Relaxed structures: monolayer Sb2Te3 on Ag(110)

The learned potential PET-MAD placed the sheet on the contact. DFT then relaxed the sheet and the contact's outer planes.

The sheet on a slab of the contact (Ag72Sb18Te27), relaxed in r2SCAN+rVV10:
117
Lattice="-2.1317 11.0764 0 -12.7899 0 0 0 0 30.9907" pbc="T T F"
Ag -6.395 0 7.088
Ag -2.309 0.923 7.088
Ag -11.014 1.846 7.088
Ag -6.928 2.769 7.088
Ag -2.842 3.692 7.088
Ag -11.546 4.615 7.088
Ag -7.461 5.538 7.088
Ag -3.375 6.461 7.088
Ag -12.079 7.384 7.088
Ag -7.994 8.307 7.088
Ag -3.908 9.23 7.088
Ag -12.612 10.153 7.088
Ag 0 0 8.393
Ag -8.704 0.923 8.393
Ag -4.619 1.846 8.393
Ag -0.533 2.769 8.393
Ag -9.237 3.692 8.393
Ag -5.152 4.615 8.393
Ag -1.066 5.538 8.393
Ag -9.77 6.461 8.393
Ag -5.684 7.384 8.393
Ag -1.599 8.307 8.393
Ag -10.303 9.23 8.393
Ag -6.217 10.153 8.393
Ag -6.395 0 9.882
Ag -2.309 0.923 9.882
Ag -11.014 1.846 9.882
Ag -6.928 2.769 9.882
Ag -2.842 3.692 9.882
Ag -11.546 4.615 9.882
Ag -7.461 5.538 9.882
Ag -3.375 6.461 9.882
Ag -12.079 7.384 9.882
Ag -7.994 8.307 9.882
Ag -3.908 9.23 9.882
Ag -12.612 10.153 9.882
Ag 0 0 11.286
Ag -8.704 0.923 11.286
Ag -4.619 1.846 11.286
Ag -0.533 2.769 11.286
Ag -9.237 3.692 11.286
Ag -5.152 4.615 11.286
Ag -1.066 5.538 11.286
Ag -9.77 6.461 11.286
Ag -5.684 7.384 11.286
Ag -1.599 8.307 11.286
Ag -10.303 9.23 11.286
Ag -6.217 10.153 11.286
Ag -6.398 0.013 12.745
Ag -7.467 5.542 12.749
Ag -3.392 6.462 12.74
Ag -12.076 7.375 12.732
Ag -7.979 8.301 12.746
Ag -3.904 9.227 12.749
Ag -12.617 10.164 12.742
Ag -2.295 0.916 12.756
Ag -11.017 1.843 12.759
Ag -6.943 2.774 12.756
Ag -2.843 3.673 12.752
Ag -11.546 4.598 12.753
Ag -5.184 4.591 14.039
Ag -1.1 5.511 14.022
Ag -14.356 8.275 14.049
Ag -10.276 9.248 14.014
Ag -9.255 3.687 14.134
Ag -9.787 6.485 14.079
Ag -5.672 7.389 14.149
Ag -6.198 10.187 14.05
Ag -8.721 0.919 14.16
Ag -4.627 1.842 14.152
Ag -13.313 2.75 14.165
Ag -2.13 11.059 14.159
Te -11.002 1.698 16.154
Te -6.749 1.671 16.284
Te -2.481 1.711 16.252
Te -8.822 5.393 16.505
Te -6.733 9.049 16.512
Te -2.464 9.13 16.523
Te -13.072 5.408 16.611
Te -4.554 5.466 16.561
Te -11.018 9.065 16.607
Sb -13.128 2.876 18.135
Sb -8.88 2.866 18.14
Sb -4.568 2.923 18.142
Sb -13.171 10.438 18.186
Sb -8.893 10.405 18.193
Sb -4.679 10.389 18.209
Sb -6.669 6.592 18.34
Sb -2.366 6.663 18.342
Sb -10.892 6.607 18.352
Te -10.981 4.095 20.148
Te -6.726 4.107 20.115
Te -2.446 4.119 20.117
Te -8.85 0.494 20.21
Te -4.593 0.5 20.2
Te -0.348 0.479 20.224
Te -13.085 7.922 20.206
Te -8.836 7.908 20.237
Te -4.593 7.91 20.206
Sb -13.12 5.401 22.148
Sb -8.863 5.388 22.137
Sb -4.604 5.385 22.15
Sb -11.004 1.691 22.215
Sb -6.742 1.697 22.245
Sb -2.464 1.704 22.216
Sb -10.956 9.114 22.227
Sb -6.695 9.116 22.214
Sb -2.444 9.119 22.214
Te -10.976 6.604 23.842
Te -6.714 6.617 23.84
Te -2.458 6.602 23.835
Te -8.859 2.949 23.893
Te -13.124 2.955 23.887
Te -4.59 2.963 23.893
Te -13.118 10.324 23.919
Te -8.84 10.341 23.93
Te -4.576 10.334 23.921

The sheet on a slab of the contact (Ag84Sb18Te27), relaxed in r2SCAN+rVV10:
129
Lattice="-2.1317 11.0764 0 -12.7899 0 0 0 0 32.4345" pbc="T T F"
Ag 0 0 7.056
Ag -8.704 0.923 7.056
Ag -4.619 1.846 7.056
Ag -0.533 2.769 7.056
Ag -9.237 3.692 7.056
Ag -5.152 4.615 7.056
Ag -1.066 5.538 7.056
Ag -9.77 6.461 7.056
Ag -5.684 7.384 7.056
Ag -1.599 8.307 7.056
Ag -10.303 9.23 7.056
Ag -6.217 10.153 7.056
Ag -6.395 0 8.351
Ag -2.309 0.923 8.351
Ag -11.014 1.846 8.351
Ag -6.928 2.769 8.351
Ag -2.842 3.692 8.351
Ag -11.546 4.615 8.351
Ag -7.461 5.538 8.351
Ag -3.375 6.461 8.351
Ag -12.079 7.384 8.351
Ag -7.994 8.307 8.351
Ag -3.908 9.23 8.351
Ag -12.612 10.153 8.351
Ag 0 0 9.865
Ag -8.704 0.923 9.865
Ag -4.619 1.846 9.865
Ag -0.533 2.769 9.865
Ag -9.237 3.692 9.865
Ag -5.152 4.615 9.865
Ag -1.066 5.538 9.865
Ag -9.77 6.461 9.865
Ag -5.684 7.384 9.865
Ag -1.599 8.307 9.865
Ag -10.303 9.23 9.865
Ag -6.217 10.153 9.865
Ag -6.395 0 11.265
Ag -2.309 0.923 11.265
Ag -11.014 1.846 11.265
Ag -6.928 2.769 11.265
Ag -2.842 3.692 11.265
Ag -11.546 4.615 11.265
Ag -7.461 5.538 11.265
Ag -3.375 6.461 11.265
Ag -12.079 7.384 11.265
Ag -7.994 8.307 11.265
Ag -3.908 9.23 11.265
Ag -12.612 10.153 11.265
Ag 0 0 12.717
Ag -8.704 0.923 12.717
Ag -4.619 1.846 12.717
Ag -0.533 2.769 12.717
Ag -9.237 3.692 12.717
Ag -5.152 4.615 12.717
Ag -1.066 5.538 12.717
Ag -9.77 6.461 12.717
Ag -5.684 7.384 12.717
Ag -1.599 8.307 12.717
Ag -10.303 9.23 12.717
Ag -6.217 10.153 12.717
Ag -6.396 0.015 14.161
Ag -2.297 0.92 14.17
Ag -11.017 1.844 14.174
Ag -6.941 2.773 14.171
Ag -2.843 3.676 14.168
Ag -11.546 4.602 14.168
Ag -7.469 5.543 14.162
Ag -3.393 6.461 14.156
Ag -12.075 7.377 14.151
Ag -7.977 8.304 14.163
Ag -3.902 9.227 14.164
Ag -12.615 10.163 14.16
Ag -5.191 4.594 15.48
Ag -1.103 5.514 15.464
Ag -9.782 6.489 15.517
Ag -14.357 8.276 15.488
Ag -10.272 9.249 15.457
Ag -6.191 10.189 15.492
Ag -8.717 0.922 15.592
Ag -4.625 1.843 15.588
Ag -13.315 2.749 15.598
Ag -9.259 3.688 15.569
Ag -5.672 7.392 15.581
Ag -2.129 11.06 15.591
Te -11.001 1.702 17.636
Te -2.482 1.714 17.73
Te -6.747 1.675 17.763
Te -8.821 5.396 17.963
Te -4.553 5.456 18.025
Te -6.728 9.051 17.973
Te -2.457 9.123 17.985
Te -13.072 5.405 18.071
Te -11.011 9.07 18.071
Sb -13.124 2.873 19.611
Sb -8.875 2.865 19.608
Sb -4.563 2.917 19.619
Sb -13.163 10.428 19.659
Sb -8.884 10.396 19.667
Sb -4.668 10.381 19.681
Sb -10.9 6.609 19.814
Sb -6.675 6.592 19.799
Sb -2.373 6.66 19.799
Te -10.978 4.101 21.636
Te -6.723 4.111 21.604
Te -2.442 4.118 21.604
Te -8.845 0.49 21.691
Te -4.584 0.491 21.682
Te -0.341 0.477 21.706
Te -13.085 7.916 21.679
Te -8.832 7.901 21.712
Te -4.59 7.908 21.684
Sb -13.107 5.4 23.634
Sb -8.851 5.385 23.622
Sb -4.595 5.381 23.643
Sb -10.992 1.69 23.683
Sb -6.735 1.696 23.714
Sb -2.452 1.705 23.68
Sb -10.952 9.113 23.708
Sb -6.688 9.111 23.692
Sb -2.441 9.111 23.7
Te -10.968 6.604 25.334
Te -6.705 6.612 25.332
Te -2.449 6.603 25.331
Te -8.85 2.945 25.374
Te -13.117 2.953 25.366
Te -4.586 2.961 25.375
Te -13.111 10.323 25.401
Te -8.839 10.34 25.412
Te -4.574 10.33 25.4
